Relaxed point defects in La4Ti3O12 (R-3)

Each is one defect in a periodic cell, named by the atoms that it adds and removes. Nearby atoms may have rearranged, and its site needn't be the most stable one. Unless it was free, the lattice is the bulk crystal's, which may come from another functional.

O in place of one La atom (La15O49Ti12, charge +2, atomic moments summing to 0.9 μB), loosely relaxed in r2SCAN:
76
Lattice="-5.5623 -3.2114 8.7376 0 6.4228 8.7376 -5.5623 3.2114 -8.7376" pbc="T T T"
O -4.956 3.147 -5.212
O -5.648 4.332 -4.671
O -5.108 4.691 -3.427
O -4.369 2.111 -3.005
O -7.104 2.655 -3.048
Ti -2.691 1.566 -2.372
Ti -5.597 6.546 -2.36
Ti -8.386 1.593 -2.318
O -4.044 5.727 -1.305
O -6.813 5.259 -1.18
O -5.925 7.946 -1.154
O -4.071 0.525 -1.088
O -9.697 0.562 -1.075
O -1.258 1.071 -1.083
La -5.533 3.159 -1.15
O -6.912 1.036 -0.977
O -3.004 3.144 -0.99
O -8.734 3.207 -1.027
Ti -5.633 0.013 0.004
Ti -2.791 4.736 0.001
Ti -0.017 0.058 0.114
O -5.248 1.702 1.01
O -4.402 4.35 1.033
La -2.834 1.545 1.104
O -7.191 3.806 1.116
La -8.362 1.681 1.174
La -5.625 6.45 1.232
O -7.134 -0.372 1.301
O -1.714 3.705 1.308
Ti -5.533 3.193 2.387
O -9.428 2.903 3.114
O -3.05 0.118 3.183
O -6.802 1.995 3.163
O -3.9 2.679 3.173
O -5.857 4.802 3.223
O -4.041 6.893 3.172
O -6.877 7.275 3.152
O -9.174 0.158 3.29
La -5.522 -0.033 3.432
La -8.25 4.96 3.528
La -2.828 4.807 3.558
La -5.619 6.693 5.082
La -8.202 1.7 5.234
La -2.827 1.415 5.261
O -1.591 3.496 5.346
O -7.142 -0.483 5.44
O -4.367 -0.996 5.512
O -5.28 1.633 5.504
O -9.928 4.364 5.48
O -2.354 6.359 5.535
O -7.185 3.77 5.569
O -4.39 4.49 5.572
O -8.068 6.395 5.565
Ti -5.533 3.288 6.351
La -5.584 0.017 7.473
La -8.406 4.816 7.491
La -2.83 4.832 7.513
O -4.017 2.69 7.574
O -6.824 2.094 7.709
O -5.959 4.78 7.814
Ti -2.733 1.649 8.67
O -4.485 1.126 9.698
O -2.573 3.22 9.731
O -8.076 3.297 9.738
O -9.855 5.332 9.689
O -1.619 5.786 9.685
O -5.411 -1.554 9.883
La -5.554 3.307 9.917
O -4.372 5.468 9.871
Ti -5.396 0.184 10.968
Ti -8.388 4.706 10.987
Ti -2.734 4.888 11.12
O -5.919 1.661 11.933
O -4.076 3.793 11.91
O -6.838 4.309 11.921
La -5.518 3.272 13.905

O in place of one La atom (La15O49Ti12, charge -2, atomic moments summing to 0.9 μB), loosely relaxed in r2SCAN:
76
Lattice="-5.5623 -3.2114 8.7376 0 6.4228 8.7376 -5.5623 3.2114 -8.7376" pbc="T T T"
Ti -5.561 3.224 -8.639
O -6.109 4.032 -5.159
O -4.225 2.302 -3.133
O -7.026 2.504 -3.075
O -5.386 4.812 -3.066
Ti -8.363 1.506 -2.309
Ti -2.707 1.629 -2.335
Ti -5.627 6.495 -2.331
O -9.607 0.468 -1.11
O -4.072 0.544 -1.126
O -1.234 1.074 -1.056
O -8.657 3.248 -1.114
La -5.548 3.198 -1.139
O -3.98 5.871 -1.081
O -5.923 8.012 -1.071
O -3.058 3.156 -0.956
O -6.775 5.365 -0.972
O -6.878 1.068 -0.931
O -4.427 4.312 1.041
O -5.239 1.594 1.091
O -7.198 3.719 1.124
La -8.324 1.556 1.225
La -2.822 1.554 1.161
La -5.588 6.473 1.231
O -1.671 3.679 1.267
Ti -5.531 3.218 2.372
O -9.473 2.809 3.142
O -3.231 0.041 3.195
O -8.513 0.056 3.161
O -1.146 1.97 3.157
O -6.77 2.106 3.221
O -3.907 2.724 3.181
O -5.875 4.835 3.221
O -4.015 6.872 3.201
O -6.833 7.362 3.181
La -5.628 0.045 3.563
La -8.216 4.849 3.603
La -2.823 4.812 3.554
La -8.69 1.445 5.044
La -5.536 6.828 5.073
La -2.569 1.335 5.15
O -4.345 -1.128 5.526
O -5.042 1.578 5.532
O -1.675 3.656 5.524
O -9.933 4.341 5.528
O -4.426 4.485 5.53
O -2.393 6.416 5.539
O -7.064 -0.418 5.575
O -7.246 3.533 5.576
O -7.929 6.309 5.59
Ti -5.548 3.22 6.282
La -5.528 0.01 7.494
La -8.335 4.758 7.53
La -2.833 4.836 7.508
O -3.997 2.732 7.652
O -5.905 4.774 7.692
O -6.735 2.081 7.784
Ti -2.764 1.649 8.719
Ti -5.585 6.385 8.722
Ti -8.321 1.601 8.754
O -5.215 -1.52 9.705
O -4.457 1.119 9.731
O -9.818 5.324 9.743
O -2.518 3.194 9.832
O -4.294 5.352 9.775
O -7.063 5.815 9.836
O -1.579 5.85 9.769
O -8.029 3.174 9.861
La -5.576 3.294 9.939
Ti -5.449 0.12 10.986
Ti -8.362 4.836 11.14
Ti -2.771 4.824 11.148
O -5.933 1.608 11.963
O -4.029 3.671 11.955
O -6.751 4.299 11.978
La -5.551 3.222 13.928

O in place of one La atom (La15O49Ti12, charge -4, atomic moments summing to 0.9 μB), loosely relaxed in r2SCAN:
76
Lattice="-5.5623 -3.2114 8.7376 0 6.4228 8.7376 -5.5623 3.2114 -8.7376" pbc="T T T"
Ti -5.549 3.259 -8.643
O -6.79 2.314 -5.211
O -5.402 4.844 -3.164
O -4.18 2.344 -3.145
O -6.958 2.58 -2.773
Ti -2.694 1.626 -2.317
Ti -5.653 6.488 -2.348
Ti -8.383 1.557 -2.207
O -4.128 0.581 -1.174
La -5.499 3.211 -1.066
O -4.005 5.876 -1.126
O -1.277 1.154 -0.985
O -3.066 3.214 -0.99
O -6.766 5.284 -0.992
O -5.956 7.949 -1.014
O -8.719 3.127 -0.883
O -7.025 0.943 -0.82
O -5.213 1.703 1.009
O -4.316 4.362 1.074
La -5.531 6.458 1.092
La -2.756 1.649 1.183
O -7.139 3.866 1.227
La -8.297 1.629 1.296
Ti -5.497 3.24 2.396
O -3.373 0.165 3.047
O -6.866 6.817 2.958
O -1.262 2.156 3.073
O -4.012 6.898 3.146
O -8.57 0.054 3.209
O -6.771 2.106 3.208
O -3.89 2.74 3.179
O -9.486 2.78 3.216
O -5.718 4.74 3.366
La -5.625 0.067 3.558
La -8.186 4.819 3.581
La -2.876 4.805 3.678
La -2.343 1.266 4.905
La -5.6 6.998 4.971
La -8.676 1.455 5.11
O -4.231 -0.996 5.513
O -5.051 1.639 5.483
O -7.261 3.607 5.538
O -9.966 4.396 5.537
O -7.014 -0.44 5.592
O -1.727 3.635 5.577
O -4.41 4.546 5.631
O -7.919 6.414 5.563
O -2.326 6.424 5.574
Ti -5.549 3.221 6.262
La -5.525 0.085 7.536
La -8.341 4.789 7.478
O -9.762 6.843 7.457
O -6.782 2.132 7.621
La -2.865 4.83 7.557
O -4.09 2.66 7.674
O -5.952 4.771 7.772
Ti -8.266 1.658 8.731
Ti -5.576 6.388 8.742
Ti -2.81 1.677 8.755
O -2.536 3.338 9.635
O -5.149 -1.527 9.697
O -9.745 5.394 9.681
O -4.258 5.37 9.732
O -1.583 5.889 9.716
O -7.034 0.585 9.765
O -7.983 3.28 9.754
O -4.329 1.19 9.907
La -5.522 3.285 9.985
O -6.935 5.924 10.035
Ti -5.546 0.052 11.139
Ti -8.334 4.871 11.139
Ti -2.664 4.903 11.14
O -3.991 3.741 11.933
O -5.987 1.646 11.997
O -6.77 4.28 12.005
La -5.478 3.288 13.9

O in place of one La atom (La15O49Ti12, charge -6, atomic moments summing to 0.9 μB), loosely relaxed in r2SCAN:
76
Lattice="-5.5623 -3.2114 8.7376 0 6.4228 8.7376 -5.5623 3.2114 -8.7376" pbc="T T T"
O -6.839 2.529 -5.113
O -5.373 4.846 -3.172
O -4.159 2.407 -3.129
O -6.936 2.568 -2.661
Ti -5.665 6.484 -2.356
Ti -2.709 1.596 -2.288
Ti -8.395 1.524 -2.154
O -4.145 0.593 -1.189
O -4 5.874 -1.125
O -1.323 1.15 -0.956
La -5.463 3.235 -1.038
O -3.063 3.203 -0.961
O -6.76 5.266 -1
O -5.977 7.933 -1.016
O -7.107 0.868 -0.771
O -8.737 3.09 -0.835
Ti -11.113 0.052 0.074
O -5.225 1.728 0.976
O -4.3 4.389 1.083
La -5.558 6.479 1.064
La -2.758 1.642 1.173
O -7.124 3.899 1.245
O -6.889 -0.491 1.348
La -8.296 1.631 1.314
Ti -5.489 3.249 2.398
O -6.93 6.707 2.876
O -3.465 0.194 3.011
O -1.273 2.186 3.037
O -4.02 6.901 3.1
O -8.58 0.046 3.213
O -6.774 2.11 3.202
O -3.878 2.74 3.155
O -9.49 2.77 3.243
O -5.655 4.714 3.409
La -5.65 0.045 3.574
La -8.16 4.826 3.585
La -2.925 4.813 3.724
La -2.28 1.152 4.833
La -5.713 7.259 4.777
La -8.647 1.447 5.136
O -4.201 -0.973 5.515
O -5.101 1.624 5.458
O -7.264 3.618 5.533
O -9.969 4.405 5.544
O -7.001 -0.461 5.607
O -1.717 3.618 5.569
O -7.905 6.423 5.552
O -2.32 6.405 5.591
O -4.365 4.471 5.662
Ti -5.553 3.196 6.261
O -9.778 6.822 7.398
La -5.535 0.071 7.529
La -8.324 4.79 7.469
O -6.819 2.096 7.56
La -2.885 4.811 7.563
O -4.133 2.585 7.668
O -5.945 4.737 7.79
Ti -8.249 1.666 8.738
Ti -5.573 6.376 8.741
Ti -2.813 1.673 8.754
O -2.577 3.349 9.556
O -5.124 -1.503 9.707
O -6.994 0.594 9.733
O -7.926 3.278 9.73
O -9.659 5.369 9.654
O -4.25 5.383 9.709
O -1.609 5.851 9.762
O -4.289 1.204 9.959
La -5.472 3.302 10.03
Ti -5.532 0.054 11.135
Ti -8.332 4.882 11.09
Ti -2.57 4.965 11.199
O -4.002 3.75 11.944
O -5.998 1.643 12
O -6.78 4.253 12.012
La -5.472 3.299 13.869

O in place of one Ti atom (La16O49Ti11, charge -2), loosely relaxed in r2SCAN:
76
Lattice="-5.5623 -3.2114 8.7376 0 6.4228 8.7376 -5.5623 3.2114 -8.7376" pbc="T T T"
La -5.45 3.11 -5.298
O -7.069 2.648 -3.26
O -4.354 2.155 -3.238
O -5.223 4.795 -3.191
Ti -8.386 1.597 -2.413
Ti -2.78 1.624 -2.358
Ti -5.601 6.462 -2.387
O -8.716 3.254 -1.233
La -5.599 3.256 -1.201
O -6.814 5.383 -1.18
O -9.551 0.501 -1.104
O -4.058 0.585 -1.075
O -1.212 1.083 -1.12
O -3.153 3.247 -1.094
O -3.999 5.89 -1.092
O -5.902 8.021 -1.062
O -6.777 1.151 -1.04
Ti -0.019 0.018 0.007
Ti -8.319 4.819 -0.022
Ti -2.773 4.801 0.032
O -7.097 3.726 0.797
La -8.236 1.667 1.158
O -4.143 4.396 1.185
La -5.545 6.337 1.206
O -5.31 1.245 1.337
La -2.913 1.663 1.359
O -1.061 1.875 3.142
O -6.726 7.456 3.143
O -3.246 -0.067 3.18
O -8.511 0.092 3.159
O -9.549 2.645 3.223
O -4.012 6.936 3.186
O -7.017 2.53 3.281
O -5.798 3.37 3.336
O -6.099 4.835 3.277
O -3.486 2.618 3.362
La -5.611 0.19 3.543
La -2.877 4.747 3.47
La -8.448 4.739 3.566
La -2.69 1.579 5.199
La -8.412 1.613 5.333
La -5.581 6.481 5.286
O -4.417 -1.166 5.472
O -5.203 1.574 5.476
O -1.59 3.762 5.482
O -9.92 4.383 5.524
O -4.366 4.43 5.502
O -7.945 6.374 5.543
O -2.443 6.43 5.528
O -7.128 -0.428 5.561
O -7.254 3.679 5.622
Ti -5.562 3.221 6.307
La -5.557 0.001 7.525
La -2.816 4.824 7.534
O -4.04 2.726 7.597
La -8.339 4.814 7.555
O -5.893 4.844 7.573
O -6.739 2.118 7.657
Ti -5.565 6.399 8.748
O -5.123 -1.563 9.711
O -2.404 3.221 9.727
O -4.266 5.187 9.67
O -7.217 5.816 9.665
O -7.052 0.469 9.769
O -4.26 1.073 9.816
O -7.962 3.238 9.805
O -1.544 5.986 9.842
La -5.547 3.159 9.892
O -9.959 5.348 9.874
Ti -5.554 -0.073 11.084
Ti -8.275 4.813 11.081
Ti -2.799 4.775 11.076
O -5.936 1.592 11.898
O -3.996 3.601 11.885
O -6.669 4.386 11.918
La -5.632 3.223 13.895

O in place of one Ti atom (La16O49Ti11, charge -4), loosely relaxed in r2SCAN:
76
Lattice="-5.5623 -3.2114 8.7376 0 6.4228 8.7376 -5.5623 3.2114 -8.7376" pbc="T T T"
O -5.4 3.94 -7.363
La -5.558 3.222 -5.041
O -4.451 2.016 -3.154
O -7.124 2.847 -3.17
O -5.081 4.734 -3.154
Ti -8.37 1.593 -2.402
Ti -2.739 1.558 -2.404
Ti -5.534 6.466 -2.406
O -6.688 1.076 -1.181
La -5.548 3.212 -1.189
O -5.8 7.833 -1.16
O -9.383 0.705 -1.092
O -1.408 1.163 -1.134
O -3.113 3.266 -1.145
O -6.805 5.307 -1.071
Ti -5.542 0.009 -0.008
Ti -8.345 4.775 0.001
Ti -2.789 4.804 0.012
O -5.1 1.615 1
O -7.194 3.552 1.003
O -4.448 4.38 0.99
O -7.059 -0.409 1.117
La -2.531 1.41 1.103
La -5.572 6.629 1.096
La -8.572 1.445 1.164
O -1.743 3.726 1.209
O -7.985 6.207 1.237
Ti -5.57 3.187 2.281
O -6.791 2.041 3.147
O -5.946 4.809 3.146
O -8.733 -0.005 3.242
O -3.067 0.034 3.178
O -9.564 2.67 3.195
O -3.993 2.7 3.16
O -4.031 6.87 3.226
O -6.701 7.554 3.236
O -1.23 2.096 3.257
La -5.537 0.013 3.374
La -8.307 4.788 3.423
La -2.849 4.775 3.423
La -8.294 1.621 5.243
La -2.832 1.609 5.237
La -5.578 6.39 5.25
O -4.388 -1.104 5.427
O -9.883 4.355 5.42
O -2.379 6.366 5.443
O -7.121 -0.468 5.459
O -5.208 1.598 5.535
O -7.152 3.698 5.538
O -1.609 3.653 5.494
O -4.352 4.342 5.521
O -7.975 6.397 5.48
Ti -5.565 3.229 6.414
La -5.598 -0.097 7.41
O -3.192 0.105 7.542
La -2.621 4.831 7.491
La -8.465 4.921 7.541
O -9.469 2.733 7.615
O -3.981 6.823 7.622
O -6.741 2.065 7.695
O -3.982 2.771 7.693
O -5.95 4.798 7.681
O -5.385 -1.124 9.628
O -9.527 5.111 9.712
O -1.875 5.517 9.661
O -4.364 1.141 9.875
O -7.928 3.08 9.937
La -5.552 3.218 9.927
O -4.47 5.328 9.934
Ti -8.363 4.784 11.125
Ti -2.753 4.787 11.121
Ti -5.604 0.068 11.207
O -4.012 3.576 11.948
O -6.645 4.373 11.918
O -6.018 1.695 11.97
La -5.549 3.225 13.891

O in place of one Ti atom (La16O49Ti11, charge -6), loosely relaxed in r2SCAN:
76
Lattice="-5.5623 -3.2114 8.7376 0 6.4228 8.7376 -5.5623 3.2114 -8.7376" pbc="T T T"
O -5.557 3.212 -7.062
La -5.564 3.205 -4.938
O -4.485 1.981 -3.084
O -7.16 2.889 -3.08
O -5.035 4.748 -3.078
Ti -2.763 1.543 -2.4
Ti -8.394 1.608 -2.404
Ti -5.527 6.456 -2.4
O -9.498 0.658 -1.211
O -1.39 1.077 -1.202
O -3.099 3.289 -1.159
O -5.804 7.89 -1.211
O -6.732 1.038 -1.147
La -5.559 3.202 -1.122
O -6.855 5.299 -1.149
Ti -5.535 0.066 0.058
Ti -8.294 4.743 0.062
Ti -2.861 4.798 0.063
O -5 1.662 0.976
O -7.176 3.484 0.972
O -4.513 4.458 0.969
La -8.94 1.245 1.11
La -2.195 1.27 1.111
La -5.566 7.091 1.105
O -6.932 -0.231 1.295
O -1.908 3.727 1.293
O -7.85 6.111 1.295
Ti -5.561 3.201 2.275
O -3.016 0.004 3.164
O -6.777 2.117 3.199
O -9.608 2.598 3.168
O -4.014 2.693 3.199
O -5.896 4.799 3.197
O -4.062 7.004 3.171
O -8.694 -0.006 3.282
La -5.505 0.087 3.342
O -1.22 2.093 3.289
O -6.769 7.523 3.279
La -8.288 4.711 3.353
La -2.885 4.8 3.353
La -8.282 1.611 5.227
La -2.829 1.644 5.232
La -5.58 6.356 5.225
O -4.369 -1.091 5.367
O -9.881 4.326 5.37
O -2.434 6.379 5.373
O -7.144 -0.477 5.454
O -1.592 3.665 5.462
O -7.95 6.415 5.456
O -5.205 1.603 5.557
O -7.131 3.69 5.556
O -4.358 4.319 5.555
Ti -5.564 3.205 6.483
La -5.618 -0.105 7.381
La -2.671 4.808 7.387
La -8.399 4.906 7.376
O -3.253 0.056 7.605
O -9.454 2.79 7.618
O -3.981 6.787 7.612
O -6.728 2.073 7.742
O -3.998 2.761 7.738
O -5.958 4.792 7.731
O -9.147 5.19 9.547
O -2.035 5.324 9.549
O -5.497 -0.896 9.554
La -5.562 3.201 9.928
O -4.247 1.246 10.023
O -7.911 3.043 10.025
O -4.518 5.309 10.007
Ti -2.802 4.727 11.144
Ti -8.259 4.826 11.147
Ti -5.624 0.051 11.152
O -6.075 1.708 11.945
O -4.009 3.507 11.945
O -6.598 4.396 11.945
La -5.561 3.205 13.876

O in place of one Ti atom (La16O49Ti11, charge -1, atomic moments summing to 0.9 μB), loosely relaxed in r2SCAN:
76
Lattice="-5.5623 -3.2114 8.7376 0 6.4228 8.7376 -5.5623 3.2114 -8.7376" pbc="T T T"
La -5.484 3.136 -5.288
O -7.077 2.671 -3.257
O -4.356 2.158 -3.24
O -5.229 4.792 -3.209
Ti -8.375 1.597 -2.412
Ti -2.781 1.623 -2.367
Ti -5.6 6.453 -2.395
O -8.715 3.25 -1.222
La -5.585 3.251 -1.171
O -6.821 5.371 -1.179
O -9.543 0.512 -1.086
O -4.044 0.582 -1.077
O -1.215 1.074 -1.115
O -3.136 3.238 -1.092
O -4.01 5.887 -1.097
O -5.899 8.017 -1.061
O -6.774 1.15 -1.045
Ti -0.015 0.011 0.005
Ti -8.324 4.814 -0.012
Ti -2.781 4.805 0.032
O -7.119 3.726 0.838
La -8.267 1.649 1.121
O -4.168 4.386 1.162
La -5.529 6.359 1.17
O -5.292 1.28 1.309
La -2.895 1.643 1.271
O -3.209 -0.05 3.179
O -8.516 0.109 3.157
O -1.137 1.936 3.159
O -9.521 2.669 3.204
O -4.016 6.915 3.186
O -6.722 7.423 3.153
O -6.867 2.534 3.251
O -3.568 2.634 3.303
O -6.044 4.729 3.254
La -5.571 0.12 3.522
O -5.774 3.358 3.527
La -2.833 4.791 3.462
La -8.472 4.778 3.566
La -2.719 1.58 5.238
La -8.425 1.595 5.339
La -5.564 6.495 5.299
O -4.411 -1.162 5.477
O -5.198 1.578 5.452
O -1.601 3.753 5.482
O -9.931 4.392 5.521
O -4.369 4.42 5.484
O -7.941 6.375 5.541
O -2.45 6.423 5.523
O -7.12 -0.437 5.551
O -7.265 3.667 5.597
Ti -5.567 3.221 6.322
La -5.559 0.007 7.52
La -8.339 4.805 7.544
La -2.819 4.814 7.523
O -6.748 2.119 7.642
O -4.046 2.721 7.593
O -5.892 4.841 7.564
Ti -5.563 6.406 8.752
O -5.156 -1.576 9.746
O -2.41 3.21 9.746
O -4.27 5.202 9.686
O -7.196 5.817 9.685
O -7.059 0.483 9.777
O -4.287 1.076 9.806
O -7.977 3.236 9.806
O -1.537 5.968 9.846
La -5.555 3.174 9.891
O -9.948 5.351 9.872
Ti -5.557 -0.052 11.085
Ti -8.294 4.823 11.088
Ti -2.785 4.778 11.081
O -5.921 1.603 11.905
O -4.004 3.625 11.896
O -6.691 4.368 11.92
La -5.634 3.23 13.914

O in place of one Ti atom (La16O49Ti11, charge -3, atomic moments summing to 0.9 μB), loosely relaxed in r2SCAN:
76
Lattice="-5.5623 -3.2114 8.7376 0 6.4228 8.7376 -5.5623 3.2114 -8.7376" pbc="T T T"
O -5.501 3.753 -7.594
La -5.548 3.183 -5.037
O -7.111 2.826 -3.182
O -5.1 4.74 -3.17
O -4.451 2.024 -3.146
Ti -8.379 1.594 -2.392
Ti -2.728 1.582 -2.395
Ti -5.547 6.468 -2.41
La -5.552 3.219 -1.201
O -3.133 3.283 -1.154
O -5.818 7.837 -1.16
O -3.998 0.422 -1.088
O -9.352 0.703 -1.066
O -6.7 1.092 -1.142
O -1.428 1.214 -1.097
O -6.815 5.315 -1.09
O -3.916 5.933 -1.104
Ti -2.784 4.807 -0.006
O -5.152 1.61 1.042
O -7.153 3.612 1.019
O -4.398 4.348 1.019
La -8.383 1.545 1.147
La -2.672 1.461 1.116
La -5.565 6.597 1.111
O -8.007 6.236 1.213
Ti -5.543 3.207 2.311
O -8.74 0.026 3.222
O -3.125 0.028 3.205
O -1.188 2.01 3.172
O -6.78 2.066 3.166
O -9.543 2.679 3.166
O -3.953 2.725 3.171
O -5.918 4.835 3.157
O -6.723 7.546 3.227
O -4.035 6.908 3.253
La -5.562 0.002 3.416
La -8.294 4.797 3.44
La -2.85 4.832 3.463
La -8.315 1.649 5.243
La -2.812 1.604 5.218
La -5.583 6.392 5.27
O -9.876 4.341 5.428
O -4.404 -1.114 5.454
O -7.127 -0.444 5.465
O -5.189 1.6 5.536
O -7.141 3.717 5.523
O -1.602 3.653 5.462
O -4.341 4.362 5.539
O -7.98 6.397 5.489
O -2.364 6.372 5.477
Ti -5.564 3.229 6.397
La -5.597 -0.079 7.445
La -2.618 4.851 7.506
O -3.161 0.095 7.555
La -8.476 4.928 7.551
O -6.751 2.094 7.675
O -3.989 2.772 7.702
O -5.961 4.81 7.682
Ti -2.787 1.593 8.712
Ti -5.545 6.407 8.725
O -5.3 -1.325 9.64
O -9.584 5.124 9.725
O -1.89 5.601 9.688
O -7.176 0.456 9.844
O -4.388 1.055 9.817
La -5.562 3.196 9.927
O -4.479 5.315 9.933
O -7.083 5.993 9.864
O -7.946 3.064 9.951
Ti -8.364 4.809 11.132
Ti -2.776 4.798 11.132
Ti -5.595 0.06 11.177
O -4.024 3.571 11.947
O -6.678 4.35 11.931
O -6.016 1.664 11.962
La -5.536 3.214 13.906

O in place of one Ti atom (La16O49Ti11, charge -5, atomic moments summing to 0.9 μB), loosely relaxed in r2SCAN:
76
Lattice="-5.5623 -3.2114 8.7376 0 6.4228 8.7376 -5.5623 3.2114 -8.7376" pbc="T T T"
O -5.551 3.212 -6.972
La -5.559 3.201 -4.878
O -4.493 1.99 -3.096
O -7.148 2.887 -3.098
O -5.041 4.735 -3.094
Ti -2.758 1.538 -2.399
Ti -8.403 1.608 -2.398
Ti -5.524 6.462 -2.397
O -9.469 0.697 -1.162
O -1.435 1.081 -1.16
O -5.784 7.853 -1.171
O -6.743 1.056 -1.126
La -5.561 3.201 -1.122
O -3.107 3.272 -1.139
O -6.831 5.303 -1.121
Ti -5.537 0.042 0.031
Ti -8.307 4.762 0.033
Ti -2.842 4.804 0.032
O -5.009 1.649 0.982
O -7.183 3.493 0.974
O -4.498 4.453 0.971
La -2.359 1.347 1.131
La -8.755 1.369 1.133
La -5.558 6.904 1.124
O -6.953 -0.276 1.266
O -1.85 3.738 1.263
O -7.88 6.141 1.276
Ti -5.559 3.202 2.277
O -3.042 0.015 3.162
O -6.774 2.093 3.172
O -9.582 2.612 3.168
O -3.992 2.712 3.175
O -5.916 4.809 3.17
O -4.067 6.988 3.172
O -8.705 0.005 3.276
O -1.214 2.075 3.276
O -6.76 7.533 3.272
La -5.521 0.052 3.355
La -8.308 4.737 3.361
La -2.854 4.813 3.363
La -8.263 1.618 5.236
La -2.845 1.652 5.235
La -5.585 6.337 5.233
O -4.381 -1.099 5.383
O -9.881 4.335 5.382
O -2.422 6.374 5.385
O -7.141 -0.483 5.47
O -5.213 1.599 5.549
O -7.13 3.702 5.547
O -1.587 3.667 5.475
O -4.35 4.316 5.547
O -7.962 6.415 5.472
Ti -5.564 3.206 6.464
La -5.615 -0.13 7.419
La -2.651 4.823 7.418
La -8.424 4.919 7.418
O -3.235 0.08 7.582
O -9.443 2.765 7.596
O -4.01 6.791 7.59
O -6.729 2.065 7.726
O -3.987 2.768 7.725
O -5.969 4.797 7.716
O -5.46 -1.016 9.568
O -9.264 5.225 9.564
O -1.969 5.391 9.565
La -5.565 3.198 9.927
O -4.268 1.215 9.976
O -7.934 3.073 9.982
O -4.493 5.309 9.969
Ti -5.608 0.016 11.128
Ti -8.3 4.837 11.126
Ti -2.782 4.752 11.124
O -6.049 1.688 11.933
O -4.012 3.537 11.933
O -6.632 4.379 11.93
La -5.559 3.204 13.849

La in place of one O atom (La17O47Ti12, charge +1), loosely relaxed in r2SCAN:
76
Lattice="-5.5623 -3.2114 8.7376 0 6.4228 8.7376 -5.5623 3.2114 -8.7376" pbc="T T T"
La -5.583 3.109 -5.09
O -5.154 4.731 -3.258
O -4.425 2.085 -3.108
O -7.119 2.714 -3.147
Ti -8.407 1.625 -2.316
Ti -2.783 1.618 -2.294
La -5.709 6.243 -1.555
O -9.708 0.514 -1.169
La -5.616 2.987 -1.138
O -3.128 3.307 -1.138
O -4.104 0.582 -1.029
O -6.878 0.933 -1.021
O -8.662 3.048 -0.965
O -1.395 1.227 -0.86
Ti -5.57 -0.025 0.078
Ti -0.025 0.031 0.059
Ti -2.816 4.793 0.051
O -4.551 4.388 0.834
O -5.307 1.618 1.117
O -1.661 3.664 1.093
O -7.158 3.794 1.172
La -2.803 1.54 1.271
La -8.314 1.623 1.269
La -5.514 6.483 1.613
Ti -5.586 3.204 2.379
O -3.933 2.756 3.138
O -3.22 -0.019 3.243
O -8.727 0.068 3.226
O -6.812 2.123 3.24
O -1.181 1.982 3.257
O -9.53 2.798 3.261
O -5.779 4.84 3.295
O -6.869 7.374 3.313
O -4.093 7.074 3.384
La -5.647 0.001 3.586
La -8.269 4.83 3.65
La -2.883 4.868 3.662
Ti -0.035 3.198 4.423
La -2.943 1.508 5.254
La -8.312 1.584 5.336
La -5.61 6.427 5.37
O -4.375 -1.026 5.515
O -5.366 1.564 5.516
O -1.719 3.557 5.478
O -9.965 4.401 5.464
O -7.098 -0.534 5.563
O -7.158 3.743 5.616
O -4.386 4.394 5.594
O -8.013 6.37 5.583
O -2.429 6.393 5.631
Ti -5.589 3.17 6.435
O -3.816 2.577 7.444
O -9.071 2.745 7.472
La -2.972 4.867 7.544
O -0.579 5.19 7.525
La -5.567 -0.012 7.589
La -8.273 4.937 7.552
O -5.801 4.78 7.751
O -6.572 2.161 7.867
Ti -2.804 1.597 8.765
O -2.173 3.286 9.435
O -4.415 1.171 9.749
O -9.832 5.294 9.718
O -5.144 -1.583 9.786
O -4.246 5.328 9.813
O -7.064 5.835 9.926
O -8.145 3.107 10.032
La -5.681 3.245 10.027
O -1.421 5.921 10.051
Ti -5.59 0.009 10.85
Ti -2.819 4.832 11.13
Ti -8.351 4.845 11.187
O -4 3.571 11.831
O -6.06 1.602 12.026
O -6.777 4.311 12.028
La -5.567 3.251 14.07

La in place of one O atom (La17O47Ti12, charge +3), loosely relaxed in r2SCAN:
76
Lattice="-5.5623 -3.2114 8.7376 0 6.4228 8.7376 -5.5623 3.2114 -8.7376" pbc="T T T"
La -5.633 3.107 -5.084
O -5.068 4.752 -3.427
O -4.437 2.067 -3.141
O -7.137 2.876 -2.987
Ti -2.802 1.599 -2.342
Ti -8.406 1.697 -2.289
La -5.794 6.032 -1.692
O -4.173 0.614 -1.071
La -5.481 2.832 -1.087
O -3.072 3.251 -1.149
O -6.921 0.927 -0.919
O -1.43 1.013 -0.926
O -6.061 8.043 -0.862
O -8.768 2.97 -0.806
Ti -2.851 4.828 0.033
Ti -0.026 0.021 0.073
Ti -8.44 4.679 0.201
O -4.595 4.43 0.743
O -5.252 1.594 1.114
O -7.092 3.725 1.066
O -1.707 3.698 1.072
La -8.319 1.539 1.296
La -2.78 1.523 1.261
La -5.597 6.588 1.547
Ti -5.584 3.224 2.378
O -3.908 2.839 3.08
O -9.479 2.931 3.111
O -3.239 0.049 3.234
O -1.16 2.038 3.198
O -6.75 2.092 3.24
O -8.733 0.087 3.287
O -5.817 4.86 3.252
O -4.165 7.077 3.342
O -6.902 7.412 3.402
La -5.642 -0.075 3.587
La -2.83 4.945 3.586
La -8.303 4.988 3.643
La -2.996 1.666 5.076
La -8.291 1.57 5.261
O -1.609 3.683 5.345
La -5.573 6.361 5.356
O -7.08 -0.583 5.549
O -7.191 3.792 5.545
O -9.96 4.445 5.456
O -4.361 -0.982 5.557
O -5.308 1.583 5.626
O -2.507 6.341 5.623
O -7.963 6.44 5.64
O -4.303 4.212 5.695
Ti -5.736 3.218 6.411
O -2.688 2.399 7.388
O -9.117 2.711 7.406
La -8.373 4.936 7.533
O -9.815 6.869 7.496
La -5.645 -0.05 7.562
La -2.907 4.905 7.567
O -5.813 4.776 7.743
O -6.576 2.213 7.847
Ti -5.584 6.366 8.844
O -4.583 1.29 9.56
O -5.194 -1.559 9.724
O -4.207 5.341 9.773
O -9.759 5.428 9.789
O -2.478 3.104 9.935
O -8.201 3.14 9.98
O -6.984 5.807 10.024
La -5.748 3.325 10.071
O -1.411 5.878 10.109
Ti -5.606 0.04 10.767
Ti -2.853 4.828 11.193
Ti -8.409 4.87 11.216
O -5.998 1.651 11.933
O -4.149 3.778 12.013
O -6.888 4.239 12.075
Ti -5.536 0.039 13.063
La -5.588 3.261 14.072
